Relaxed surfaces of Sr2Pt2Cu (Immm)

Miller indices refer to the conventional cell with roughly a = 4.4 Å, b = 5.7 Å, c = 9.2 Å. A slab's termination, or an adsorbate's site, needn't be the most stable one. Unless it was free, the lattice is the bulk crystal's, which may come from another functional.

A (001) slab (3 Cu, 6 Pt and 6 Sr atoms), relaxed in r2SCAN:
15
Lattice="4.4071 0 0 0 5.6175 0 0 0 28.1275" pbc="T T F"
Sr 0 0 7.779
Pt 2.204 1.431 9.468
Cu 0 2.809 9.504
Pt 2.204 4.186 9.468
Sr 0 0 11.258
Sr 2.204 2.809 12.271
Cu 2.204 0 14.064
Pt 0 1.401 14.064
Pt 0 4.217 14.064
Sr 2.204 2.809 15.856
Sr 0 0 16.869
Cu 0 2.809 18.623
Pt 2.204 1.431 18.66
Pt 2.204 4.186 18.66
Sr 0 0 20.348

A (112) slab (6 Cu, 12 Pt and 12 Sr atoms), relaxed in r2SCAN:
30
Lattice="5.8128 0 0 1.0438 7.0633 0 0 0 30.6208" pbc="T T F"
Sr 3.562 0.444 7.933
Pt 2.027 3.055 8.085
Cu 1.981 5.546 8.55
Sr 4.945 3.784 8.671
Pt 0.622 0.972 9.112
Pt 6.087 6.075 10.445
Sr 1.928 3.336 10.937
Cu 4.958 1.531 11.135
Sr 3.25 6.753 11.425
Pt 4.822 4.022 11.859
Pt 3.473 1.97 13.244
Sr 6.064 6.334 13.606
Cu 3.322 4.499 13.93
Sr 0.543 2.675 14.244
Pt 3.142 7.009 14.625
Pt 1.801 4.978 15.996
Sr 3.356 2.248 16.376
Cu 0.577 0.424 16.691
Sr 4.692 5.653 17.014
Pt 6.239 2.954 17.376
Pt 4.89 0.902 18.761
Sr 1.693 5.234 19.196
Cu 4.754 3.392 19.486
Sr 1.971 1.587 19.684
Pt 4.669 5.911 20.176
Pt 3.277 3.952 21.509
Sr 4.767 1.14 21.949
Cu 2.962 6.441 22.071
Pt 1.872 1.868 22.536
Sr 6.15 4.48 22.688
